Relaxed crystal structures

Zr20Ru4Sb8H (P1), no spin, relaxed in r2SCAN:
{"group": "P1", "cell": {"a": 11.119, "b": 11.14, "c": 5.605, "alpha": 89.66, "beta": 90.2, "gamma": 90.08}, "sites": [["Zr", "1a", 0, 0.006, 0.25], ["Zr", "1a", 0.4999, 0.4964, 0.7493], ["Zr", "1a", -0.0005, 0.9964, 0.7503], ["Zr", "1a", 0.4975, 0.5075, 0.2495], ["Zr", "1a", 0.0755, 0.2888, 0.0029], ["Zr", "1a", 0.4251, 0.2137, 0.5125], ["Zr", "1a", 0.9252, 0.2909, 0.4867], ["Zr", "1a", 0.5751, 0.215, 0.9971], ["Zr", "1a", 0.9213, 0.7177, 0.9899], ["Zr", "1a", 0.5722, 0.7904, 0.491], ["Zr", "1a", 0.0738, 0.7148, 0.5107], ["Zr", "1a", 0.4234, 0.7893, 0.0048], ["Zr", "1a", 0.203, 0.4262, 0.5136], ["Zr", "1a", 0.2994, 0.0749, 0.0195], ["Zr", "1a", 0.7965, 0.4269, 0.9774], ["Zr", "1a", 0.7004, 0.0784, 0.4836], ["Zr", "1a", 0.7935, 0.5785, 0.4836], ["Zr", "1a", 0.6984, 0.9287, 0.9822], ["Zr", "1a", 0.2021, 0.5746, 0.0127], ["Zr", "1a", 0.2967, 0.9264, 0.5179], ["Ru", "1a", 0.0044, 0.4757, 0.2495], ["Ru", "1a", 0.5023, 0.0246, 0.7497], ["Ru", "1a", -0.0039, 0.5233, 0.7509], ["Ru", "1a", 0.4965, 0.9802, 0.2512], ["Sb", "1a", 0.1642, 0.1617, 0.512], ["Sb", "1a", 0.3358, 0.3399, 0.0125], ["Sb", "1a", 0.8358, 0.1625, 0.9855], ["Sb", "1a", 0.6639, 0.3425, 0.4866], ["Sb", "1a", 0.8318, 0.8447, 0.4928], ["Sb", "1a", 0.6626, 0.6627, 0.9866], ["Sb", "1a", 0.1635, 0.8401, 0.015], ["Sb", "1a", 0.3341, 0.6621, 0.5128], ["H", "1a", 0.9488, 0.6315, 0.2983]]}

Zr20Ru4Sb8F (Cm), no spin, relaxed in r2SCAN:
{"group": "Cm", "cell": {"a": 15.778, "b": 15.682, "c": 5.678, "beta": 90.3}, "sites": [["Zr", "2a", 0, 0, 0], ["Zr", "2a", 0.0004, 0, 0.5056], ["Zr", "2a", 0.4927, 0, 0.0047], ["Zr", "2a", 0.5012, 0, 0.504], ["Zr", "4b", 0.1051, 0.3168, 0.2574], ["Zr", "4b", 0.1071, 0.1834, 0.7657], ["Zr", "4b", 0.1803, 0.3915, 0.7437], ["Zr", "4b", 0.1832, 0.1115, 0.2674], ["Zr", "4b", 0.3067, 0.3796, 0.2376], ["Zr", "4b", 0.3156, 0.1075, 0.7642], ["Zr", "4b", 0.3874, 0.3158, 0.7383], ["Zr", "4b", 0.3903, 0.1812, 0.2488], ["Ru", "4b", 0.2357, 0.2579, 0.5023], ["Ru", "4b", 0.2601, 0.2397, 0.9994], ["Sb", "2a", 0.1615, 0, 0.7631], ["Sb", "2a", 0.335, 0, 0.2694], ["Sb", "2a", 0.6586, 0, 0.2413], ["Sb", "2a", 0.8336, 0, 0.7459], ["Sb", "4b", 0.498, 0.1629, 0.7541], ["Sb", "4b", 0.4995, 0.3359, 0.2536], ["F", "2a", 0.8853, 0, 0.2493]]}

Zr5RuSb2 (I4/mcm), relaxed in PBEsol:
{"group": "I4/mcm", "cell": {"a": 11.025, "c": 5.511}, "sites": [["Zr", "4b", 0, 0.5, 0.25], ["Zr", "16k", 0.0739, 0.2065, 0], ["Ru", "4a", 0, 0, 0.25], ["Sb", "8h", 0.1629, 0.6629, 0]]}

Zr5RuSb2 (Pbcn), relaxed in PBEsol:
{"group": "Pbcn", "cell": {"a": 11.016, "b": 11.053, "c": 5.488}, "sites": [["Zr", "4c", 0, 0.006, 0.25], ["Zr", "8d", 0.0754, 0.2869, 0.006], ["Zr", "8d", 0.2023, 0.4253, 0.5191], ["Ru", "4c", 0, 0.4777, 0.25], ["Sb", "8d", 0.1645, 0.1611, 0.5145]]}
